Relaxed crystal structures

Ca2RuIrO6 (P21/c), relaxed in HSE06:
{"group": "P2_1/n", "cell": {"a": 5.335, "b": 5.536, "c": 7.645, "beta": 89.47}, "sites": [["Ca", "4e", 0.9837, 0.0596, 0.2485], ["Ru", "2b", 0.5, 0, 0], ["Ir", "2c", 0, 0.5, 0], ["O", "4e", 0.0993, 0.4707, 0.2552], ["O", "4e", 0.6915, 0.2914, 0.0517], ["O", "4e", 0.7016, 0.3058, 0.4523]]}

Sr2Pt3O8 (C2/m), no spin, relaxed in r2SCAN:
{"group": "C2/m", "cell": {"a": 11.575, "b": 6.305, "c": 5.37, "beta": 110.23}, "sites": [["Sr", "4i", 0.2801, 0, 0.8361], ["Pt", "2a", 0, 0, 0], ["Pt", "4h", 0, 0.2529, 0.5], ["O", "4i", 0.091, 0, 0.4016], ["O", "4i", 0.4031, 0, 0.5546], ["O", "8j", 0.1007, 0.2218, 0.8909]]}

Sr2Pt3O8 (R-3m), no spin, relaxed in r2SCAN:
{"group": "R-3m", "cell": {"a": 6.323, "c": 16.12}, "sites": [["Sr", "6c", 0, 0, 0.1441], ["Pt", "9e", 0.5, 0, 0], ["O", "6c", 0, 0, 0.3918], ["O", "18h", 0.8138, 0.1862, 0.066]]}
